Relaxed structures: R3m InSe(0001) on P63/mmc MoS2(0001)

4 cells of InSe(0001) on 7 of MoS2(0001), with [11-20] along [5-4-10]; the film is strained by +4.4% and +4.4% in the plane and −3.2% along its normal. The learned potential PET-MAD placed the film on the substrate, for up to three pairs of terminations. DFT then relaxed up to 6 Å on each side of the interface, with the rest of the substrate held and the rest of the film rigid, and the same atoms of each slab alone.

The strained slab of R3m InSe(0001) alone (24 In and 24 Se atoms), relaxed in r2SCAN+rVV10:
48
Lattice="-1.5874 8.2483 0 -6.3495 -5.4989 0 0 0 34.56" pbc="T T F"
Se -4.787 -0.848 6.547
Se -1.614 1.904 6.548
Se -5.582 3.276 6.548
Se -2.407 6.024 6.549
In -3.201 -2.681 7.721
In -0.027 0.069 7.72
In -3.995 1.444 7.719
In -0.818 4.194 7.721
In -3.201 -2.683 10.521
In -0.028 0.065 10.52
In -3.997 1.441 10.519
In -0.821 4.193 10.521
Se -4.79 -0.85 11.686
Se -1.615 1.9 11.686
Se -5.584 3.274 11.686
Se -2.409 6.024 11.686
Se -5.584 -3.14 14.711
Se -2.409 -0.39 14.711
Se -6.378 0.985 14.711
Se -3.203 3.734 14.711
In -4.79 -0.848 15.881
In -1.616 1.901 15.881
In -5.584 3.276 15.881
In -2.409 6.025 15.881
In -4.79 -0.85 18.674
In -1.615 1.899 18.674
In -5.583 3.274 18.674
In -2.409 6.023 18.674
Se -5.584 -3.141 19.845
Se -2.409 -0.392 19.845
Se -6.378 0.983 19.845
Se -3.203 3.732 19.845
Se -3.203 -2.681 22.869
Se -0.028 0.068 22.869
Se -3.997 1.443 22.869
Se -0.822 4.192 22.869
In -5.584 -3.139 24.039
In -2.409 -0.39 24.039
In -6.378 0.985 24.039
In -3.203 3.734 24.039
In -5.582 -3.138 26.841
In -2.407 -0.389 26.841
In -6.376 0.986 26.841
In -3.201 3.735 26.841
Se -3.201 -2.68 28.013
Se -0.026 0.069 28.013
Se -3.995 1.444 28.013
Se -0.82 4.193 28.013
